Relaxed point defects in InGaO3 (P63/mmc)

Each is one defect in a periodic cell, named by the atoms that it adds and removes. Nearby atoms may have rearranged, and its site needn't be the most stable one. Unless it was free, the lattice is the bulk crystal's, which may come from another functional.

Zn in place of one Ga atom (Ga17In18O54Zn, charge -1), loosely relaxed in r2SCAN:
90
Lattice="9.9627 0 0 4.9813 8.6279 0 0 0 12.0451" pbc="T T T"
In 4.981 2.879 0.024
In 9.962 5.754 0.013
In 9.962 0.004 0.088
O 3.319 1.905 1.037
O 6.64 1.903 1.037
O 9.963 1.95 0.997
O 8.295 4.804 1.035
O 11.63 4.803 1.034
O 6.688 7.653 1.035
O 9.962 7.684 1.043
O 13.237 7.651 1.036
O 4.981 4.808 1.051
O 4.978 8.536 2.923
O 3.32 0.003 3.027
O 6.639 0.002 3.024
Ga 3.317 1.93 3.008
Ga 6.639 1.928 3.009
Zn 9.956 1.918 3.01
O 1.734 2.922 3.046
O 4.979 2.876 2.987
O 8.219 2.923 3.043
Ga 4.982 4.793 3.01
Ga 8.296 4.79 3.007
Ga 11.626 4.789 3.006
O 6.642 5.753 3.024
O 9.961 5.753 2.984
O 13.281 5.751 3.025
Ga 6.632 7.668 3.011
Ga 9.961 7.669 3.009
Ga 13.288 7.665 3.012
O 3.35 1.914 4.981
O 6.611 1.911 4.982
O 9.96 1.889 5.02
O 4.982 4.784 4.968
O 8.319 4.827 4.981
O 11.607 4.828 4.98
O 6.635 7.679 4.979
O 9.962 7.658 4.973
O 13.29 7.68 4.979
In 3.32 0.005 6.014
In 6.642 0.004 6.017
In 4.981 2.878 6.047
In 8.307 2.875 5.975
In 11.617 2.875 5.971
In 6.642 5.756 6.009
In 13.284 5.758 6.008
In 9.962 0.009 6.056
In 9.963 5.758 6.057
O 4.982 0.947 7.084
O 1.684 0.97 7.088
O 8.279 0.969 7.091
O 3.306 3.843 7.068
O 6.659 3.842 7.069
O 9.964 3.828 7.076
O 4.982 6.699 7.079
O 8.288 6.724 7.081
O 11.638 6.724 7.082
O 0.002 0.002 8.999
Ga 1.661 0.961 9.04
Ga 4.982 0.964 9.031
Ga 8.305 0.961 9.043
O 4.983 2.884 9.002
Ga 3.321 3.835 9.026
Ga 6.644 3.835 9.028
Ga 9.965 3.841 9.023
O 3.325 5.755 9.049
O 6.64 5.754 9.049
O 9.963 5.76 8.994
Ga 4.983 6.72 9.046
Ga 8.306 6.714 9.031
Ga 11.621 6.715 9.032
O 3.326 0.001 9.052
O 6.639 0.002 9.054
O 1.665 2.882 9.054
O 8.302 2.881 9.054
O 1.648 0.945 10.985
O 8.316 0.945 10.986
O 4.982 0.981 10.979
O 3.336 3.83 10.986
O 6.629 3.83 10.988
O 9.963 3.867 10.969
O 4.982 6.737 11
O 8.319 6.705 10.976
O 11.606 6.704 10.976
In 3.325 0.005 12.015
In 6.639 0.003 12.018
In 8.308 2.877 12.037
In 11.617 2.878 12.034
In 6.645 5.754 12.026
In 13.28 5.754 12.025

Zn in place of one Ga atom (Ga17In18O54Zn, charge +1), loosely relaxed in r2SCAN:
90
Lattice="9.9627 0 0 4.9813 8.6279 0 0 0 12.0451" pbc="T T T"
In 3.314 0.02 0.016
In 6.648 0.02 0.016
In 6.642 5.773 0.031
In 9.962 5.768 0.049
In 13.283 5.773 0.031
In 4.982 2.881 0.065
O 9.962 1.959 0.882
O 3.271 1.931 1.059
O 6.689 1.932 1.059
O 4.981 4.818 1.067
O 8.298 4.789 1.057
O 11.625 4.788 1.057
O 6.589 7.719 1.119
O 9.961 7.697 1.071
O 13.332 7.719 1.119
Zn 9.961 2.258 2.745
O 3.333 0.023 3.044
O 6.623 0.024 3.042
Ga 3.317 1.944 3.017
Ga 6.641 1.944 3.017
O 4.979 2.879 2.97
Ga 4.98 4.793 3.03
Ga 8.288 4.833 3.025
Ga 11.634 4.834 3.026
O 6.634 5.765 3.021
O 9.961 5.766 2.998
O 13.288 5.765 3.02
Ga 9.96 7.682 3.037
Ga 6.7 7.664 3.062
Ga 13.217 7.664 3.062
O 9.957 0.072 3.176
O 1.738 2.967 3.182
O 8.219 2.966 3.179
O 9.966 1.026 4.347
O 3.365 1.908 4.99
O 6.597 1.907 4.989
O 4.98 4.768 4.975
O 8.324 4.838 5.004
O 11.6 4.839 5.005
O 6.663 7.623 4.997
O 9.961 7.65 4.989
O 13.257 7.624 4.998
In 1.761 2.914 5.969
In 8.203 2.912 5.969
In 3.318 5.739 6.025
In 6.644 5.739 6.024
In 8.31 8.617 6.02
In 11.614 8.617 6.022
In 4.982 2.871 6.09
In 9.962 5.758 6.098
In 4.981 8.514 6.18
O 9.964 3.671 6.935
O 1.627 1.016 7.003
O 8.338 1.016 7.004
O 4.981 0.947 7.092
O 6.639 3.85 7.098
O 3.326 3.851 7.099
O 4.982 6.628 7.116
O 8.282 6.717 7.101
O 11.644 6.716 7.103
O 9.964 5.722 8.93
O 4.984 8.626 8.947
O 3.313 0.012 9
O 6.654 0.012 9
Ga 1.666 0.969 9.004
Ga 4.983 0.964 9.049
Ga 8.3 0.97 9.004
O 4.984 2.881 9.014
O 8.305 2.887 9.026
O 11.625 2.887 9.026
Ga 9.964 3.819 9.004
Ga 8.299 6.715 9.049
Ga 11.629 6.715 9.05
Ga 3.334 3.847 9.056
Ga 6.633 3.847 9.056
O 6.645 5.757 9.072
O 13.284 5.757 9.074
Ga 4.983 6.694 9.073
O 1.675 0.942 10.947
O 8.289 0.942 10.947
O 9.964 3.901 10.948
O 4.982 0.975 11.002
O 3.35 3.85 11
O 6.615 3.85 10.999
O 4.982 6.735 11.013
O 8.31 6.732 11.007
O 11.616 6.732 11.007
In 8.295 2.901 11.943
In 11.63 2.901 11.942
In 9.962 0.027 12.001

Zn in place of one Ga atom (Ga17In18O54Zn, charge +3), loosely relaxed in r2SCAN:
90
Lattice="9.9627 0 0 4.9813 8.6279 0 0 0 12.0451" pbc="T T T"
In 3.312 0.022 0.025
In 6.643 0.022 0.003
In 6.637 5.783 0.018
In 9.96 5.774 0.043
In 13.282 5.777 0.049
In 4.977 2.883 0.081
O 9.955 1.993 0.905
O 8.289 4.806 1.049
O 3.257 1.938 1.065
O 6.686 1.926 1.059
O 4.986 4.826 1.074
O 11.618 4.778 1.061
O 6.577 7.729 1.13
O 9.965 7.699 1.074
O 13.329 7.731 1.124
Zn 9.966 2.219 2.742
O 3.342 0.018 3.047
Ga 3.333 1.931 3.018
Ga 6.635 1.935 3.015
O 4.981 2.875 2.963
Ga 4.982 4.792 3.027
Ga 8.29 4.832 3.01
Ga 11.629 4.827 3.02
O 6.642 5.761 3.036
O 9.959 5.761 2.998
O 13.279 5.759 3.015
Ga 9.962 7.674 3.03
Ga 13.202 7.655 3.05
O 6.616 0.02 3.071
O 8.244 2.947 3.102
Ga 6.717 7.654 3.059
O 9.956 0.099 3.182
O 1.712 2.932 3.183
O 9.929 1.022 4.323
O 3.359 1.915 4.989
O 6.634 1.934 4.984
O 4.978 4.765 4.966
O 8.325 4.784 4.989
O 11.613 4.813 4.991
O 6.65 7.64 4.99
O 9.955 7.635 4.986
O 13.289 7.623 4.984
In 1.765 2.915 6.014
In 3.321 5.739 6.022
In 6.645 5.738 5.994
In 8.308 8.615 6.027
In 11.622 8.617 5.985
In 4.987 2.876 6.084
In 8.205 2.914 6.064
In 9.962 5.746 6.091
In 4.99 8.507 6.205
O 1.627 1.018 7.004
O 8.334 0.995 7.005
O 9.976 3.691 6.961
O 4.998 0.945 7.085
O 3.337 3.858 7.105
O 6.621 3.872 7.108
O 4.987 6.614 7.114
O 8.275 6.706 7.089
O 11.642 6.725 7.09
O 9.965 5.728 8.933
O 4.986 8.626 8.933
O 3.31 0.016 8.992
O 6.659 0.018 9.022
Ga 1.664 0.972 9.012
Ga 8.309 0.972 9.008
O 4.983 2.878 9.006
O 8.303 2.887 9.01
O 11.629 2.888 9.042
Ga 9.966 3.825 9.009
Ga 8.3 6.717 9.047
Ga 11.626 6.716 9.046
Ga 4.981 0.968 9.056
Ga 3.336 3.848 9.059
Ga 6.629 3.85 9.059
O 6.648 5.762 9.087
O 13.279 5.761 9.066
Ga 4.983 6.695 9.072
O 1.661 0.945 10.961
O 4.974 0.98 11.004
O 8.307 0.954 10.958
O 3.365 3.862 11
O 6.602 3.852 10.997
O 9.955 3.896 10.952
O 4.976 6.736 11.011
O 8.308 6.744 11.006
O 11.621 6.729 11.008
In 8.273 2.917 11.938
In 11.642 2.913 11.912
In 9.96 0.018 12.001

Zn in place of one Ga atom (Ga17In18O54Zn, atomic moments summing to 0.9 μB), loosely relaxed in r2SCAN:
90
Lattice="9.9627 0 0 4.9813 8.6279 0 0 0 12.0451" pbc="T T T"
In 4.981 2.879 0.032
In 9.962 5.755 0.019
In 4.982 8.618 0.079
O 3.314 1.913 1.043
O 6.643 1.913 1.043
O 9.966 1.948 1.042
O 8.298 4.798 1.04
O 11.626 4.796 1.04
O 6.674 7.657 1.04
O 9.962 7.678 1.047
O 13.25 7.656 1.04
O 4.981 4.804 1.051
O 4.977 8.556 2.927
O 3.319 0.001 3.017
O 6.637 0 3.014
Ga 3.322 1.92 3.007
Ga 6.632 1.918 3.01
Zn 9.957 1.918 3.011
O 1.713 2.91 3.042
O 4.977 2.874 2.992
O 8.237 2.91 3.027
Ga 4.979 4.793 3.01
Ga 8.297 4.796 3.007
Ga 11.622 4.798 3.006
O 6.64 5.751 3.013
O 9.959 5.752 2.988
O 13.278 5.751 3.015
Ga 6.643 7.663 3.01
Ga 9.96 7.669 3.009
Ga 13.276 7.663 3.011
O 3.338 1.915 4.977
O 6.623 1.914 4.98
O 9.955 1.893 4.978
O 4.981 4.79 4.966
O 8.31 4.813 4.977
O 11.613 4.815 4.976
O 6.631 7.678 4.973
O 9.962 7.665 4.97
O 13.29 7.678 4.974
In 3.319 0.002 6.011
In 6.644 0.003 6.014
In 1.671 2.885 5.986
In 8.29 2.886 5.993
In 6.642 5.758 6.006
In 13.284 5.757 6.008
In 4.98 2.879 6.053
In 9.962 5.756 6.053
In 4.981 8.614 6.07
O 4.982 0.95 7.085
O 1.663 0.973 7.074
O 8.302 0.973 7.078
O 3.315 3.845 7.071
O 6.648 3.846 7.073
O 9.964 3.816 7.062
O 4.982 6.699 7.082
O 8.297 6.723 7.081
O 11.631 6.723 7.082
O 0.003 0.004 9.014
O 3.314 0.011 9.046
O 6.655 0.012 9.047
Ga 1.655 0.966 9.04
Ga 4.984 0.966 9.035
Ga 8.312 0.967 9.044
O 1.665 2.882 9.037
O 4.985 2.884 9.007
O 8.303 2.882 9.038
Ga 3.326 3.84 9.024
Ga 6.642 3.841 9.028
Ga 9.965 3.833 9.022
O 9.965 5.746 9.003
O 3.327 5.757 9.042
O 6.642 5.757 9.041
Ga 4.984 6.715 9.047
Ga 8.304 6.714 9.032
Ga 11.626 6.715 9.032
O 1.64 0.961 11.002
O 4.982 0.973 10.982
O 8.325 0.963 11.006
O 3.336 3.836 10.982
O 6.63 3.835 10.985
O 9.964 3.837 10.986
O 4.983 6.725 10.999
O 8.316 6.711 10.978
O 11.612 6.71 10.978
In 3.325 0.004 12.025
In 6.637 0.004 12.025
In 1.674 2.889 12.022
In 8.29 2.89 12.03
In 6.647 5.752 12.025
In 13.279 5.751 12.026

Zn in place of one Ga atom (Ga17In18O54Zn, charge +2, atomic moments summing to 0.9 μB), loosely relaxed in r2SCAN:
90
Lattice="9.9627 0 0 4.9813 8.6279 0 0 0 12.0451" pbc="T T T"
In 3.318 0.019 0.008
In 6.643 0.019 0.007
In 6.641 5.776 0.02
In 9.962 5.773 0.05
In 13.283 5.776 0.022
In 4.981 2.882 0.083
O 9.96 1.985 0.908
O 3.266 1.925 1.062
O 6.692 1.924 1.061
O 4.981 4.828 1.071
O 8.294 4.792 1.054
O 11.627 4.789 1.054
O 6.585 7.727 1.128
O 9.962 7.699 1.075
O 13.336 7.727 1.127
Zn 9.955 2.212 2.745
Ga 3.326 1.932 3.013
Ga 6.634 1.933 3.016
O 4.979 2.874 2.958
Ga 4.981 4.793 3.026
Ga 8.296 4.827 3.017
Ga 11.625 4.826 3.015
O 6.645 5.758 3.031
O 9.961 5.759 2.994
O 13.276 5.756 3.025
Ga 9.962 7.673 3.033
O 3.342 0.019 3.062
O 6.618 0.018 3.063
O 1.706 2.936 3.137
O 8.245 2.942 3.137
Ga 6.727 7.649 3.053
Ga 13.196 7.649 3.051
O 9.959 0.098 3.176
O 9.955 1.02 4.314
O 3.339 1.933 4.984
O 6.62 1.929 4.986
O 4.98 4.766 4.967
O 8.322 4.804 4.993
O 11.606 4.8 4.991
O 6.641 7.637 4.985
O 9.961 7.638 4.984
O 13.284 7.633 4.984
In 1.767 2.923 6.05
In 8.198 2.922 6.04
In 3.319 5.741 6.007
In 6.645 5.743 6.005
In 8.309 8.62 6.002
In 11.617 8.618 6
In 4.981 2.873 6.091
In 9.962 5.751 6.093
In 4.984 8.511 6.207
O 1.627 1.009 7.004
O 8.339 1.009 7.001
O 9.963 3.69 6.962
O 4.983 0.943 7.079
O 3.344 3.87 7.107
O 6.623 3.868 7.105
O 4.982 6.621 7.11
O 8.279 6.719 7.089
O 11.646 6.718 7.089
O 9.964 5.726 8.933
O 4.984 8.626 8.936
O 3.309 0.016 9.011
O 6.659 0.02 9.011
Ga 1.665 0.97 9.014
Ga 8.304 0.972 9.01
O 1.668 2.888 9.021
O 4.985 2.877 9.001
O 8.3 2.888 9.022
Ga 9.964 3.825 9.015
Ga 8.296 6.717 9.045
Ga 11.632 6.717 9.045
Ga 4.981 0.967 9.05
Ga 3.344 3.853 9.063
Ga 6.625 3.852 9.061
O 6.645 5.762 9.084
O 13.285 5.763 9.083
Ga 4.984 6.692 9.07
O 1.654 0.954 10.965
O 4.981 0.981 11.004
O 8.309 0.954 10.963
O 6.602 3.85 11
O 3.362 3.852 11.001
O 9.963 3.887 10.958
O 4.982 6.742 11.012
O 8.309 6.737 11.009
O 11.617 6.736 11.007
In 1.686 2.916 11.933
In 8.274 2.917 11.936
In 9.962 0.014 12.003
